Relaxed point defects in SiO2 (Pm-3m)

Each is one defect in a periodic cell, named by the atoms that it adds and removes. Nearby atoms may have rearranged, and its site needn't be the most stable one. Unless it was free, the lattice is the bulk crystal's, which may come from another functional.

S in place of one Si atom (O48SSi23, charge -1, atomic moments summing to 0.8 μB), loosely relaxed in r2SCAN:
72
Lattice="11.9094 0 0 0 11.9094 0 0 0 11.9094" pbc="T T T"
O 2.58 5.938 0.035
Si 7.552 9.758 0.04
Si 4.428 2.195 0.076
O 5.958 2.719 0.056
O 3.492 3.491 0.068
O 8.422 3.558 0.076
Si 9.771 4.428 0.136
O 9.39 6.004 0.171
O 1.361 8.042 1.123
O 7.823 1.235 1.2
O 1.253 4.013 1.275
O 10.639 8.089 1.271
O 4.203 10.569 1.275
O 4.189 1.29 1.385
O 7.876 10.505 1.439
O 10.57 4.034 1.486
Si 0.09 7.682 2.057
Si 0.039 4.496 2.236
Si 4.485 11.85 2.242
Si 7.596 11.906 2.22
O 0.066 6.102 2.294
O 6.05 11.888 2.702
O 8.619 0.19 3.444
O 0.208 8.442 3.452
O 3.563 11.725 3.524
O 0.144 3.968 3.746
O 10.398 10.273 4.043
O 1.139 10.839 3.957
O 1.684 1.605 4.1
S 11.456 2.451 4.343
Si 0.009 9.774 4.343
Si 2.185 0.139 4.362
Si 9.716 11.658 4.561
O 10.916 0.724 4.968
O 11.762 2.898 5.866
O 0.113 9.341 5.905
O 2.622 11.743 5.928
O 8.932 11.464 5.987
Si 11.722 2.142 7.338
Si 9.612 11.8 7.425
Si 2.133 11.881 7.44
Si 0.042 9.712 7.47
O 1.107 1.22 7.593
O 10.341 1.335 7.559
O 10.65 10.615 7.808
O 1.367 10.527 7.915
O 11.879 8.338 8.309
O 3.4 0.164 8.431
O 11.761 3.335 8.441
O 8.397 11.837 8.465
O 11.901 5.854 9.161
O 5.921 0.029 9.265
Si 0.034 7.409 9.609
Si 4.363 0.051 9.707
Si 7.467 0.087 9.738
Si 11.899 4.323 9.698
O 1.406 7.713 10.414
O 7.756 1.496 10.486
O 1.362 4.057 10.526
O 4.078 10.601 10.54
O 10.673 7.722 10.56
O 4.113 1.333 10.656
O 10.655 4.128 10.722
O 7.825 10.786 10.742
Si 2.237 7.51 11.789
O 3.596 8.362 11.764
O 8.464 8.449 11.793
O 6.015 9.281 11.842
Si 4.459 9.715 11.842
Si 7.5 2.248 11.897
Si 2.16 4.373 11.907
Si 9.794 7.561 11.907

S in place of one Si atom (O48SSi23, charge +1, atomic moments summing to 0.8 μB), loosely relaxed in r2SCAN:
72
Lattice="11.9094 0 0 0 11.9094 0 0 0 11.9094" pbc="T T T"
Si 9.764 7.531 0.047
O 8.437 3.527 0.057
Si 9.772 4.391 0.101
O 9.403 5.957 0.123
O 8.436 8.424 0.073
Si 7.524 9.741 0.066
O 1.279 4 1.212
O 4.224 1.338 1.269
O 7.696 1.321 1.275
O 1.388 7.889 1.291
O 10.672 7.904 1.336
O 4.143 10.601 1.327
O 7.784 10.583 1.432
O 10.575 3.99 1.474
Si 4.436 0.03 2.183
Si 7.484 0.045 2.228
Si 0.059 4.402 2.168
Si 0.09 7.529 2.169
O 0.09 5.954 2.549
O 5.952 0.011 2.772
O 3.375 0.119 3.403
O 8.545 0.221 3.448
O 0.15 8.348 3.546
O 0.263 3.62 3.637
O 10.413 10.337 3.989
O 1.102 10.774 3.963
O 1.286 1.531 4.094
Si 2.111 0.04 4.352
S 11.845 2.204 4.383
Si 11.859 9.696 4.37
Si 9.665 11.673 4.48
O 10.95 0.834 4.732
O 0.014 2.772 5.812
O 2.547 0.001 5.888
O 0.016 9.39 5.943
O 9.077 11.55 5.969
Si 11.796 2.17 7.427
O 10.426 1.353 7.483
Si 0.033 9.73 7.521
Si 9.649 11.829 7.464
Si 2.171 11.904 7.47
O 1.189 1.28 7.685
O 1.386 10.553 7.858
O 10.677 10.667 7.889
O 3.498 0.094 8.352
O 11.77 3.453 8.37
O 11.889 8.375 8.362
O 8.408 11.888 8.443
O 5.96 0.004 9.324
O 11.87 5.924 9.252
Si 4.39 0.04 9.697
Si 11.903 4.377 9.701
Si 11.89 7.483 9.696
Si 7.513 0.024 9.765
O 4.057 1.371 10.547
O 1.38 4.051 10.467
O 7.87 1.387 10.555
O 1.311 7.817 10.55
O 10.583 7.817 10.59
O 4.042 10.645 10.587
O 10.688 4.053 10.718
O 7.879 10.67 10.701
O 5.971 2.735 11.787
Si 2.191 4.393 11.83
O 3.537 8.412 11.836
Si 4.444 2.235 11.853
Si 7.497 2.24 11.873
O 3.522 3.532 11.907
O 2.578 5.952 11.889
Si 2.211 7.522 11.859
O 5.973 9.318 11.876
Si 4.419 9.746 11.881

Nb in place of one Si atom (NbO48Si23, charge +1), relaxed in r2SCAN:
72
Lattice="11.9094 0 0 0 11.9094 0 0 0 11.9094" pbc="T T T"
Si 4.372 2.16 0.041
Si 7.541 2.158 0.038
O 5.956 9.402 0.032
O 5.957 2.453 0.087
O 3.575 3.556 0.065
O 8.34 3.554 0.06
Si 2.221 4.407 0.057
Si 9.693 4.406 0.062
O 2.519 5.986 0.099
O 9.394 5.985 0.101
O 1.342 8.119 1.199
O 10.569 8.12 1.199
O 3.948 1.279 1.339
O 7.967 1.278 1.336
O 3.946 10.534 1.304
O 7.967 10.534 1.301
O 1.334 4.015 1.366
O 10.57 4.015 1.378
Si 0 7.74 2.006
Si 0 4.575 2.071
Si 4.376 11.846 2.136
Si 7.538 11.845 2.134
O 0 6.148 2.217
O 5.957 11.857 2.387
O -0.001 8.434 3.445
O 0.005 3.978 3.595
O 3.663 11.79 3.582
O 8.253 11.787 3.58
O 1.502 1.293 3.907
O 10.404 1.3 3.906
O 1.329 10.602 4.045
O 10.59 10.61 4.047
Nb 0.001 2.29 4.354
Si 0.003 9.729 4.37
Si 2.302 11.827 4.398
Si 9.612 11.831 4.397
O 0.001 9.3 5.911
O 2.538 0.055 5.975
O 9.376 0.058 5.975
O -0.001 2.47 6.175
Si 0 9.666 7.481
Si 2.202 11.849 7.557
Si 9.709 11.849 7.557
Si 0 2.066 7.778
O 1.33 10.523 7.828
O 10.578 10.521 7.828
O 1.334 1.224 8.028
O 10.578 1.222 8.031
O 0.001 8.307 8.311
O 3.571 11.876 8.366
O 8.338 11.875 8.363
O 11.908 3.451 8.528
O 0.001 5.905 9.331
O 5.955 0.06 9.374
Si 4.392 0.027 9.743
Si 7.518 0.025 9.741
Si 0.001 7.477 9.678
Si 0.004 4.383 9.827
O 1.337 7.834 10.512
O 10.573 7.832 10.512
O 4.001 1.346 10.599
O 7.91 1.344 10.596
O 4.037 10.611 10.586
O 7.874 10.608 10.583
O 1.34 4.047 10.663
O 10.586 4.046 10.677
O 3.593 8.334 11.794
O 8.317 8.332 11.793
Si 2.198 7.561 11.85
Si 9.713 7.56 11.851
Si 4.384 9.719 11.884
Si 7.527 9.718 11.882

Nb in place of one Si atom (NbO48Si23, charge -1), loosely relaxed in r2SCAN:
72
Lattice="11.9094 0 0 0 11.9094 0 0 0 11.9094" pbc="T T T"
O 5.937 9.297 0.036
Si 4.422 2.181 0.126
O 3.481 3.469 0.124
Si 2.158 4.387 0.088
Si 2.172 7.458 0.086
Si 9.696 7.479 0.065
Si 9.755 4.416 0.238
O 2.632 5.927 0.299
O 9.214 5.952 0.257
O 4.004 10.703 1.133
O 7.98 10.65 1.089
O 1.096 3.929 1.181
O 7.751 1.357 1.315
O 1.251 7.927 1.323
O 10.532 7.969 1.362
O 4.263 1.38 1.527
O 10.47 3.987 1.602
Si 7.586 11.859 2.089
Si 11.853 7.493 2.196
Si 4.489 11.827 2.19
Si 0.038 4.271 2.414
O 11.804 5.929 2.452
O 6.051 11.645 2.537
O 8.507 11.845 3.382
O 0.002 8.299 3.588
O 3.677 11.623 3.552
O 1.146 4.146 3.75
O 1.573 1.214 3.868
O 10.644 10.533 4.05
O 1.382 10.477 4.142
O 10.679 1.274 4.16
Nb 0.257 2.567 4.321
Si 0.024 9.653 4.442
Si 2.304 11.787 4.378
Si 9.792 11.882 4.352
O 9.213 11.782 5.871
O 11.883 9.272 6.018
O 2.696 11.836 5.958
O 11.54 3.122 6.095
Si 2.091 0.106 7.445
Si 9.62 11.871 7.423
O 1.207 1.456 7.47
Si 11.728 2.308 7.472
Si 11.834 9.755 7.556
O 10.511 1.27 7.72
O 1.173 10.744 7.848
O 10.452 10.544 7.856
O 8.268 0.039 8.288
O 3.301 0.201 8.5
O 0.013 8.476 8.52
O 11.766 3.317 8.71
O 11.893 5.915 9.13
O 5.833 0.163 9.219
Si 7.394 0.025 9.627
Si 4.304 0.033 9.737
Si 0.009 7.419 9.726
Si 0.045 4.443 9.819
O 4.108 10.486 10.426
O 7.651 10.532 10.394
O 1.492 4.259 10.521
O 7.812 1.256 10.588
O 1.348 7.612 10.611
O 10.616 7.647 10.652
O 4.004 1.187 10.825
O 10.771 4.307 10.894
O 5.954 2.665 11.826
O 8.467 3.479 11.838
O 8.386 8.388 11.764
Si 4.379 9.711 11.827
Si 7.492 9.712 11.78
Si 7.507 2.203 11.87
O 3.484 8.386 11.903

Nb in place of one Si atom (NbO48Si23, charge -3), relaxed in r2SCAN:
72
Lattice="11.9094 0 0 0 11.9094 0 0 0 11.9094" pbc="T T T"
O 5.971 2.644 0.002
Si 4.441 2.133 0.064
O 3.474 3.429 0.1
Si 2.18 4.386 0.069
Si 2.193 7.46 0.051
Si 9.601 7.582 0.069
Si 9.706 4.474 0.247
O 2.691 5.924 0.215
O 9.198 6.013 0.283
O 1.128 4.008 1.208
O 7.974 10.54 1.202
O 4.168 10.55 1.188
O 7.872 1.345 1.289
O 1.277 7.864 1.322
O 10.547 8.002 1.341
O 4.162 1.281 1.421
O 10.48 4.036 1.587
Si 7.616 11.847 2.051
Si 11.841 7.518 2.177
Si 4.534 11.787 2.15
Si 0.028 4.314 2.416
O 11.77 5.966 2.526
O 6.077 11.797 2.594
O 8.521 11.894 3.385
O 3.668 11.602 3.507
O 0.008 8.354 3.558
O 1.11 4.179 3.775
O 1.655 1.296 3.855
O 1.289 10.579 4.043
O 10.752 1.183 4.224
O 10.544 10.479 4.249
Si 2.303 11.812 4.333
Nb 0.261 2.559 4.352
Si 9.726 11.88 4.436
Si 0.01 9.677 4.461
O 9.093 0.007 5.926
O 2.634 11.799 5.928
O 0.136 9.237 6.021
O 11.536 3.112 6.125
Si 2.1 0.109 7.449
O 1.253 1.494 7.483
Si 11.727 2.279 7.501
Si 11.825 9.775 7.541
Si 9.514 11.887 7.503
O 10.554 1.215 7.748
O 10.413 10.521 7.694
O 1.138 10.786 7.887
O 8.243 0.09 8.412
O 3.35 0.174 8.443
O 11.902 8.498 8.521
O 11.743 3.333 8.713
O 5.888 0.011 9.104
O 11.871 5.935 9.132
Si 4.397 0.001 9.685
Si 11.868 7.447 9.742
Si 0.006 4.462 9.828
Si 7.394 11.741 9.925
O 8.29 10.306 10.17
O 3.992 10.528 10.45
O 7.882 1.372 10.497
O 1.453 4.248 10.529
O 1.319 7.616 10.604
O 4.063 1.256 10.674
O 10.574 7.662 10.658
O 10.725 4.339 10.892
Si 7.457 9.97 11.596
O 5.973 9.128 11.701
Si 7.542 2.171 11.843
O 8.32 8.471 11.838
Si 4.474 9.68 11.756
O 8.421 3.535 11.899
O 3.476 8.4 11.857

Nb in place of one Si atom (NbO48Si23, charge -2, atomic moments summing to 0.7 μB), loosely relaxed in r2SCAN:
72
Lattice="11.9094 0 0 0 11.9094 0 0 0 11.9094" pbc="T T T"
O 5.891 2.723 0.04
Si 2.192 7.425 0.028
Si 9.709 7.486 0.022
Si 2.129 4.412 0.078
O 2.763 5.916 0.088
O 3.457 8.422 0.096
Si 4.377 2.159 0.197
O 3.368 3.392 0.235
Si 9.67 4.445 0.162
O 9.139 5.987 0.225
O 7.813 1.226 1.025
O 1.007 4.235 1.178
O 7.824 10.517 1.209
O 1.208 7.709 1.265
O 10.514 7.973 1.334
O 4.343 10.619 1.25
O 10.337 3.95 1.524
O 4.221 1.301 1.558
Si 7.662 11.897 2.057
Si 11.806 7.449 2.197
Si 4.608 11.823 2.305
Si 11.75 4.26 2.392
O 11.615 5.924 2.589
O 6.175 11.892 2.694
O 8.74 0.103 3.204
O 0.04 8.349 3.515
O 3.786 11.523 3.637
O 1.746 1.229 3.921
O 1.439 10.472 4.135
O 10.674 10.552 4.068
Si 9.934 0.088 4.32
O 10.901 1.308 4.28
Nb 0.59 2.868 4.39
O 1.832 4.136 4.387
Si 0.065 9.679 4.413
Si 2.368 11.787 4.41
O 9.148 11.822 5.771
O 0.013 9.222 5.978
O 2.722 11.74 6.018
O 11.514 3.213 6.178
Si 9.562 11.861 7.323
O 1.143 1.415 7.429
Si 11.662 2.3 7.448
Si 2.03 0.076 7.453
Si 11.788 9.728 7.502
O 10.451 1.234 7.701
O 10.38 10.504 7.723
O 1.105 10.716 7.872
O 8.203 11.903 8.211
O 11.856 8.444 8.476
O 3.192 0.195 8.574
O 11.711 3.203 8.791
O 0.065 5.874 9.104
O 5.748 0 9.157
Si 7.322 0.072 9.544
Si 0.05 7.389 9.681
Si 4.242 0.011 9.763
Si 0.035 4.398 9.805
O 7.577 1.464 10.33
O 1.466 4.166 10.526
O 1.399 7.676 10.539
O 3.993 10.514 10.535
O 7.71 10.731 10.499
O 10.676 7.557 10.641
O 4.067 1.211 10.828
O 10.723 4.377 10.854
O 8.465 8.465 11.635
Si 7.427 2.242 11.747
O 8.378 3.528 11.727
O 5.966 9.18 11.714
Si 7.493 9.73 11.751
Si 4.43 9.684 11.857

Nb in place of one Si atom (NbO48Si23, atomic moments summing to 0.9 μB), loosely relaxed in r2SCAN:
72
Lattice="11.9094 0 0 0 11.9094 0 0 0 11.9094" pbc="T T T"
Si 4.326 2.156 0
O 5.983 9.289 0.018
Si 7.47 2.221 0.096
O 5.889 2.567 0.083
O 3.405 3.47 0.064
O 8.293 3.599 0.115
Si 9.636 4.472 0.077
Si 2.134 4.429 0.26
O 2.614 5.973 0.298
O 9.285 6.031 0.317
O 3.967 1.187 1.244
O 10.65 3.97 1.233
O 1.338 8.139 1.18
O 10.584 8.225 1.161
O 7.937 10.615 1.184
O 3.97 10.454 1.285
O 7.845 1.347 1.408
O 1.361 4.039 1.64
Si 11.895 7.758 1.986
O 11.823 6.164 2.102
Si 4.352 11.788 2.115
Si 7.505 11.848 2.135
Si 11.824 4.57 2.171
O 5.927 11.787 2.435
O 11.889 8.391 3.454
O 8.286 11.711 3.526
O 3.563 11.784 3.504
O 11.537 4.116 3.69
O 1.319 1.143 4.008
O 10.666 10.647 3.995
O 10.323 1.343 4.068
O 1.405 10.431 4.179
Si 11.9 9.686 4.398
Si 2.242 11.793 4.407
Si 9.63 11.827 4.39
Nb 11.873 2.405 4.507
O 11.755 9.235 5.94
O 2.678 0.011 5.953
O 9.245 11.691 5.957
O 0.59 2.879 6.276
O 10.683 1.373 7.45
Si 9.805 0.014 7.455
Si 0.029 9.658 7.489
Si 2.27 11.755 7.501
Si 0.191 2.13 7.656
O 1.471 10.362 7.704
O 10.75 10.684 7.902
O 1.322 1.044 8.017
O 3.62 11.801 8.346
O 11.879 8.338 8.39
O 8.563 0.181 8.453
O 0.067 3.179 8.839
O 0.028 5.804 9.089
O 6.03 0.201 9.222
Si 0.013 7.33 9.629
Si 4.486 0.065 9.674
Si 7.567 0.124 9.706
Si 11.822 4.386 9.86
O 4.048 1.382 10.512
O 10.602 7.548 10.529
O 1.343 7.571 10.513
O 7.772 10.633 10.477
O 10.368 4.293 10.557
O 4.236 10.668 10.583
O 7.874 1.371 10.688
O 1.08 4.265 10.961
O 3.549 8.362 11.676
O 8.395 8.414 11.679
Si 4.427 9.689 11.846
Si 7.522 9.744 11.799
Si 2.21 7.506 11.874
Si 9.72 7.549 11.878

Se in place of one Si atom (O48SeSi23, charge +2), loosely relaxed in r2SCAN:
72
Lattice="11.9094 0 0 0 11.9094 0 0 0 11.9094" pbc="T T T"
O 2.525 5.945 0.032
O 9.392 5.945 0.037
Si 2.189 7.522 0.012
Si 9.724 7.522 0.015
O 3.548 8.354 0.015
O 8.364 8.353 0.016
O 5.956 9.359 0.001
O 4.018 1.323 1.303
O 7.895 1.322 1.301
O 1.333 3.977 1.329
O 10.574 3.973 1.337
O 1.329 7.879 1.34
O 10.583 7.883 1.342
O 4.023 10.577 1.32
O 7.891 10.578 1.319
Si 4.402 0 2.132
Si 7.511 0.001 2.131
Si 0.001 4.432 2.073
Si 0.001 7.533 2.173
O 5.957 0.004 2.545
O 0 5.944 2.555
O 3.537 0.032 3.507
O 8.375 0.033 3.507
O 0.003 3.628 3.618
O 0.002 8.352 3.553
O 10.532 1.38 3.95
O 1.381 1.381 3.952
O 1.289 10.612 4.019
O 10.622 10.61 4.02
Se 0.001 2.191 4.393
Si 0.002 9.688 4.403
Si 2.26 11.805 4.402
Si 9.652 11.805 4.402
O 2.531 0.042 5.95
O 9.383 0.045 5.95
O 0 2.695 5.962
O 0.002 9.357 5.963
Si 0.002 9.715 7.538
Si 2.204 11.89 7.542
Si 9.709 11.89 7.543
Si 0.002 2.163 7.652
O 1.336 1.33 7.828
O 10.576 1.33 7.831
O 1.319 10.594 7.864
O 10.593 10.594 7.864
O 0.001 3.556 8.38
O 0.001 8.377 8.392
O 3.555 11.905 8.363
O 8.358 11.904 8.363
O 0.001 5.965 9.369
O 5.957 11.9 9.367
Si 4.394 11.896 9.738
Si 7.519 11.895 9.738
Si 0.003 4.416 9.759
Si 0.001 7.534 9.755
O 4.011 1.315 10.573
O 7.902 1.316 10.571
O 1.321 4.015 10.598
O 10.601 4.015 10.606
O 1.324 7.885 10.608
O 10.589 7.884 10.611
O 4.017 10.578 10.59
O 7.896 10.577 10.589
Si 4.391 2.176 11.884
Si 7.522 2.176 11.883
O 5.957 2.528 11.888
O 3.553 3.538 11.901
O 8.36 3.538 11.899
Si 2.207 4.379 11.899
Si 9.707 4.377 11.903
Si 4.389 9.711 11.904
Si 7.523 9.71 11.904

Se in place of one Si atom (O48SeSi23), loosely relaxed in r2SCAN:
72
Lattice="11.9094 0 0 0 11.9094 0 0 0 11.9094" pbc="T T T"
O 6.024 2.7 0.032
Si 9.738 7.533 0.005
O 8.391 8.406 0.01
Si 7.557 2.204 0.058
O 2.656 6.03 0.073
O 5.906 9.184 0.105
Si 7.437 9.691 0.144
O 8.503 3.49 0.176
Si 9.829 4.388 0.213
O 9.418 5.956 0.202
O 4.131 1.354 1.25
O 1.329 4.011 1.152
O 10.688 8.037 1.214
O 1.409 8.099 1.206
O 7.793 1.216 1.314
O 4.053 10.628 1.253
O 7.758 10.475 1.526
O 10.645 4.017 1.573
Si 0.108 7.657 2.052
Si 4.362 0.032 2.153
Si 0.178 4.482 2.183
O 0.175 6.077 2.287
Si 7.479 11.877 2.293
O 5.899 0.008 2.694
O 3.34 0.056 3.394
O 0.123 8.369 3.478
O 8.478 0.102 3.558
O 0.452 3.871 3.653
O 1.031 10.778 3.904
O 1.3 1.531 4.045
O 10.304 10.175 4.144
Si 2.027 0.064 4.319
Se 11.656 2.288 4.294
Si 11.835 9.681 4.369
Si 9.62 11.572 4.62
O 10.897 0.622 4.905
O 11.867 2.851 5.936
O 0.17 9.297 5.913
O 2.504 11.862 5.858
O 8.924 11.465 6.088
Si 11.752 2.127 7.437
Si 2.165 11.878 7.444
Si 0.114 9.679 7.477
Si 9.663 11.767 7.504
O 10.368 1.319 7.556
O 1.132 1.195 7.688
O 10.758 10.623 7.79
O 1.466 10.483 7.873
O 3.5 0.141 8.331
O 11.9 8.331 8.33
O 11.761 3.317 8.513
O 8.558 11.72 8.643
O 11.727 5.855 9.15
O 6.026 0.167 9.161
Si 4.473 0.13 9.619
Si 11.808 7.398 9.626
Si 11.902 4.355 9.73
Si 7.509 0.051 9.807
O 1.448 4.225 10.433
O 4.162 1.438 10.515
O 1.212 7.644 10.526
O 10.489 7.751 10.496
O 4.268 10.718 10.526
O 7.878 1.414 10.595
O 10.755 4.063 10.835
O 7.617 10.718 10.826
O 3.451 8.519 11.602
O 3.595 3.601 11.845
Si 2.254 4.471 11.821
Si 2.188 7.567 11.805
Si 4.412 9.774 11.83
Si 4.473 2.266 11.869

Se in place of one Si atom (O48SeSi23, charge -2), loosely relaxed in r2SCAN:
72
Lattice="11.9094 0 0 0 11.9094 0 0 0 11.9094" pbc="T T T"
Si 9.691 4.419 0.005
Si 4.405 9.745 0.001
Si 7.46 2.208 0.072
O 3.401 3.521 0.062
O 8.332 3.555 0.077
Si 2.157 7.532 0.053
O 9.271 5.985 0.195
Si 2.107 4.462 0.331
O 2.624 6.012 0.39
O 4.047 1.216 1.162
O 10.693 3.939 1.152
O 10.553 8.131 1.197
O 7.647 10.693 1.18
O 1.288 8.13 1.281
O 7.635 1.376 1.446
O 4.047 10.496 1.39
O 1.355 4.002 1.689
O 11.826 6.064 2.077
Si 11.846 7.647 2.054
Si 4.244 11.896 2.209
Si 7.361 11.893 2.248
Si 11.777 4.455 2.261
O 5.793 11.898 2.717
O 10.493 1.143 3.334
O 3.162 0.144 3.388
O 11.774 8.235 3.53
O 8.284 11.668 3.529
O 11.318 4.111 3.73
O 1.48 10.168 4.027
O 10.602 10.479 4.061
Si 9.795 11.908 4.176
Si -0.001 9.597 4.395
Se 11.791 2.336 4.498
Si 2.069 11.614 4.554
O 0.774 0.478 5.054
O 9.457 0.172 5.795
O 2.982 11.504 5.923
O 11.895 9.158 5.958
O 0.77 3.123 6.207
Si 9.932 0.178 7.341
Si 2.376 11.734 7.416
Si 0.417 2.26 7.488
Si 0.039 9.713 7.467
O 10.899 1.432 7.613
O 10.69 10.695 7.734
O 1.601 1.172 7.818
O 1.433 10.459 7.78
O 8.631 0.219 8.373
O 11.887 8.428 8.447
O 3.692 11.707 8.358
O 0.34 3.231 8.807
O 0.003 5.862 9.11
O 6.083 0.212 9.228
Si 4.524 0.1 9.67
Si 7.649 0.11 9.653
Si 11.891 7.385 9.657
Si 11.892 4.392 9.818
O 4.057 1.465 10.424
O 7.801 10.599 10.442
O 10.406 4.208 10.472
O 10.543 7.644 10.516
O 1.284 7.582 10.602
O 7.931 1.31 10.712
O 4.254 10.789 10.697
O 1.087 4.378 11.001
O 3.452 8.463 11.739
Si 4.339 2.217 11.838
O 5.902 2.655 11.837
O 8.371 8.444 11.784
O 5.93 9.207 11.836
Si 7.453 9.76 11.791
Si 9.689 7.533 11.881

Se in place of one Si atom (O48SeSi23, charge -1, atomic moments summing to 0.7 μB), loosely relaxed in r2SCAN:
72
Lattice="11.9094 0 0 0 11.9094 0 0 0 11.9094" pbc="T T T"
O 8.337 3.556 0.047
Si 4.399 9.741 0.016
Si 7.46 2.215 0.062
O 3.412 3.518 0.076
Si 2.147 7.533 0.059
O 9.295 5.981 0.172
Si 2.122 4.462 0.295
O 2.614 6.012 0.378
O 10.678 3.94 1.149
O 4.081 1.215 1.175
O 10.552 8.124 1.183
O 7.662 10.687 1.182
O 1.282 8.111 1.301
O 7.659 1.386 1.437
O 4.058 10.493 1.41
O 1.346 4.008 1.649
Si 11.829 7.655 2.06
Si 11.779 4.461 2.222
O 11.792 6.067 2.151
Si 4.287 11.893 2.207
Si 7.384 11.901 2.226
O 5.831 11.895 2.728
O 3.214 0.141 3.401
O 11.742 8.267 3.53
O 8.349 11.71 3.487
O 10.473 1.304 3.584
O 11.405 4.002 3.704
O 1.51 10.17 4.042
O 10.686 10.577 4.034
Si 9.781 0.006 4.248
Se 0.062 2.304 4.398
Si 0.021 9.612 4.394
Si 2.144 11.591 4.552
O 0.863 0.54 4.971
O 9.412 0.105 5.843
O 2.998 11.484 5.94
O 11.886 9.2 5.958
O 0.53 3.083 6.128
Si 9.881 0.118 7.393
Si 2.375 11.743 7.418
Si 0.35 2.225 7.482
Si 0.026 9.71 7.484
O 10.869 1.376 7.601
O 1.605 1.221 7.707
O 1.388 10.514 7.792
O 10.652 10.651 7.777
O 8.597 0.206 8.401
O 0.003 8.417 8.438
O 3.652 11.723 8.388
O 0.318 3.257 8.732
O 0.002 5.865 9.103
O 6.057 0.206 9.237
Si 4.505 0.098 9.694
Si 7.612 0.094 9.676
Si 11.887 7.386 9.657
Si 11.899 4.394 9.793
O 4.045 1.467 10.441
O 10.429 4.181 10.46
O 10.532 7.66 10.495
O 7.775 10.585 10.452
O 1.264 7.582 10.617
O 7.92 1.297 10.716
O 4.241 10.789 10.717
O 1.111 4.35 10.956
Si 4.351 2.22 11.847
O 5.908 2.662 11.838
O 8.36 8.431 11.789
O 3.431 8.474 11.754
Si 7.441 9.743 11.8
Si 9.691 4.418 11.887
Si 9.686 7.535 11.863
O 5.92 9.201 11.862

Se in place of one Si atom (O48SeSi23, charge +1, atomic moments summing to 0.8 μB), loosely relaxed in r2SCAN:
72
Lattice="11.9094 0 0 0 11.9094 0 0 0 11.9094" pbc="T T T"
Si 7.538 2.207 0.019
Si 9.734 7.537 0.003
O 2.618 6.011 0.111
O 5.918 9.201 0.088
Si 7.45 9.694 0.119
O 8.45 3.514 0.154
Si 9.776 4.395 0.187
O 9.407 5.963 0.194
O 1.309 3.993 1.208
O 10.664 8.024 1.238
O 1.387 8.078 1.209
O 4.04 10.613 1.238
O 7.794 1.22 1.274
O 4.1 1.345 1.258
O 7.779 10.478 1.504
O 10.594 4.01 1.556
Si 4.365 0.012 2.127
Si 0.106 4.497 2.139
Si 0.09 7.659 2.061
Si 7.463 11.882 2.235
O 0.139 6.072 2.349
O 5.899 0.001 2.657
O 3.377 0.026 3.402
O 8.437 0.131 3.525
O 0.118 8.397 3.476
O 0.33 3.876 3.673
O 1.025 10.827 3.936
O 1.391 1.552 4.082
O 10.348 10.278 4.114
Si 2.103 0.03 4.344
Se 11.789 2.287 4.381
Si 11.848 9.699 4.372
Si 9.563 11.609 4.558
O 10.837 0.783 4.753
O 0.149 9.316 5.914
O 2.538 11.844 5.88
O 0.03 2.854 5.984
O 8.988 11.526 6.055
O 10.408 1.318 7.511
Si 11.798 2.108 7.51
Si 0.118 9.667 7.489
Si 2.197 11.84 7.468
Si 9.682 11.773 7.507
O 1.16 1.16 7.71
O 10.777 10.638 7.799
O 1.484 10.45 7.875
O 3.528 0.114 8.331
O 11.892 8.318 8.327
O 11.788 3.308 8.545
O 8.545 11.737 8.6
O 6.026 0.167 9.185
O 11.734 5.847 9.17
Si 4.476 0.109 9.635
Si 11.82 7.396 9.634
Si 7.52 0.056 9.795
Si 11.894 4.358 9.763
O 4.115 1.406 10.527
O 1.418 4.201 10.49
O 1.234 7.643 10.518
O 10.513 7.756 10.512
O 4.252 10.687 10.516
O 7.905 1.426 10.563
O 10.722 4.052 10.832
O 7.659 10.723 10.806
O 3.464 8.484 11.626
Si 2.186 7.554 11.813
Si 4.413 9.752 11.823
Si 4.445 2.244 11.868
O 5.997 2.663 11.907
O 3.571 3.581 11.878
Si 2.241 4.454 11.861
O 8.393 8.407 11.901
